Relaxed structures: Im-3m W(100) on Fm-3m VN(100)

4 cells of W(100) on 5 of VN(100), with [010] along [01-3]; the film is strained by +2.6% and +2.6% in the plane and −1.8% along its normal. The learned potential PET-MAD placed the film on the substrate, for up to three pairs of terminations. DFT then relaxed up to 6 Å on each side of the interface, with the rest of the substrate held and the rest of the film rigid, and the same atoms of each slab alone.

The interface (N30V30W32), relaxed in r2SCAN+rVV10:
92
Lattice="2.8987 5.7975 0 -5.7975 2.8987 0 0 0 38.4" pbc="T T F"
N -5.793 2.902 7.663
N -2.894 2.902 7.663
N 0.005 2.902 7.663
N -2.894 5.801 7.663
N 0.005 5.801 7.663
V -1.449 1.45 7.911
V -4.348 4.349 7.911
V -1.449 4.349 7.911
V 1.45 4.349 7.911
V -1.449 7.248 7.911
V -2.897 2.895 9.713
V 0.002 2.895 9.713
V -2.897 5.794 9.713
V 0.002 5.794 9.713
V -2.897 8.693 9.713
N -1.445 1.447 9.824
N -4.344 4.346 9.824
N -1.445 4.346 9.824
N 1.453 4.346 9.824
N -1.445 7.245 9.824
N 0 0 11.859
V -1.449 1.449 11.859
N -2.899 2.899 11.859
N 0 2.899 11.859
V -4.348 4.348 11.859
V -1.449 4.348 11.859
V 1.449 4.348 11.859
N -2.899 5.798 11.859
N 0 5.798 11.859
V -1.449 7.247 11.859
V -2.868 2.714 13.813
V -5.764 2.883 13.809
V 0.192 2.932 13.812
N -1.447 4.342 13.813
V -3.1 5.782 13.822
V -0.016 6.002 13.827
N -1.341 1.461 13.947
N -4.326 4.251 13.946
N 1.435 4.453 13.947
N -1.541 7.22 13.945
N -2.928 2.92 15.876
N -0.011 2.876 15.866
V -1.44 4.271 15.857
N -2.863 5.811 15.874
N 0.008 5.768 15.871
N 0.001 0.008 16.123
V -1.478 1.417 16.059
V 1.489 4.335 16.069
V -4.388 4.386 16.074
V -1.434 7.292 16.071
V -2.826 2.755 17.844
V 0.137 2.985 17.831
N -1.437 4.351 17.767
V -3.029 5.754 17.825
V -0.022 5.942 17.826
V 0.011 0.025 18.226
N -1.35 1.537 18.172
N -4.256 4.281 18.167
N 1.39 4.442 18.168
N -1.521 7.169 18.152
W -0.891 2.136 20.127
W -3.639 3.857 20.116
W 0.805 4.878 20.124
W -1.922 6.584 20.111
W -5.759 2.91 21.55
W -1.416 4.363 21.623
W -2.862 1.461 21.65
W -4.315 5.814 21.653
W -0.695 2.184 23.208
W -3.591 3.642 23.205
W 0.763 5.082 23.207
W -2.132 6.54 23.205
W -2.864 1.464 24.735
W -5.763 2.913 24.713
W -1.415 4.363 24.73
W -4.313 5.812 24.735
W -0.69 2.189 26.3
W -3.589 3.638 26.3
W 0.759 5.088 26.3
W -2.139 6.537 26.3
W -2.864 1.466 27.805
W -5.762 2.915 27.805
W -1.414 4.364 27.805
W -4.313 5.814 27.805
W -0.687 2.191 29.444
W -3.586 3.641 29.444
W 0.762 5.09 29.444
W -2.137 6.539 29.444
W -2.856 1.466 30.771
W -5.755 2.916 30.771
W -1.407 4.365 30.771
W -4.306 5.814 30.771

The strained slab of Im-3m W(100) alone (W32), relaxed in r2SCAN+rVV10:
32
Lattice="2.8987 5.7975 0 -5.7975 2.8987 0 0 0 24" pbc="T T F"
W -0.562 2.175 6.772
W -3.461 3.625 6.772
W 0.887 5.074 6.772
W -2.011 6.524 6.772
W -2.737 1.451 8.098
W -5.636 2.9 8.098
W -1.288 4.35 8.098
W -4.187 5.799 8.098
W -0.563 2.176 9.703
W -3.462 3.625 9.703
W 0.886 5.074 9.703
W -2.013 6.524 9.703
W -2.738 1.451 11.216
W -5.637 2.9 11.216
W -1.288 4.35 11.216
W -4.187 5.799 11.216
W -0.564 2.175 12.79
W -3.463 3.625 12.79
W 0.885 5.074 12.79
W -2.013 6.524 12.79
W -2.738 1.452 14.296
W -5.636 2.902 14.296
W -1.288 4.351 14.296
W -4.187 5.8 14.296
W -0.561 2.178 15.935
W -3.46 3.627 15.935
W 0.888 5.077 15.935
W -2.011 6.526 15.935
W -2.73 1.453 17.262
W -5.629 2.902 17.262
W -1.281 4.352 17.262
W -4.18 5.801 17.262
